Relaxed surfaces of Ni4Ga3CdBi (P4/nmm)

Miller indices refer to the conventional cell with roughly a = 4.2 Å, c = 14.5 Å. A slab's termination, or an adsorbate's site, needn't be the most stable one. Unless it was free, the lattice is the bulk crystal's, which may come from another functional.

A (001) slab (2 Bi, 2 Cd, 6 Ga and 8 Ni atoms), relaxed in PBEsol:
18
Lattice="4.2442 0 0 0 4.2442 0 0 0 26.2102" pbc="T T F"
Bi 3.183 3.183 7.173
Cd 1.061 1.061 7.517
Ni 3.183 1.061 9.169
Ni 1.061 3.183 9.169
Ga 1.061 1.061 10.413
Ga 3.183 3.183 10.361
Ni 3.183 1.061 11.791
Ni 1.061 3.183 11.791
Ga 1.061 1.061 13.119
Ga 3.183 3.183 13.091
Ni 3.183 1.061 14.42
Ni 1.061 3.183 14.42
Ga 1.061 1.061 15.849
Ga 3.183 3.183 15.798
Ni 3.183 1.061 17.041
Ni 1.061 3.183 17.041
Cd 3.183 3.183 18.693
Bi 1.061 1.061 19.037
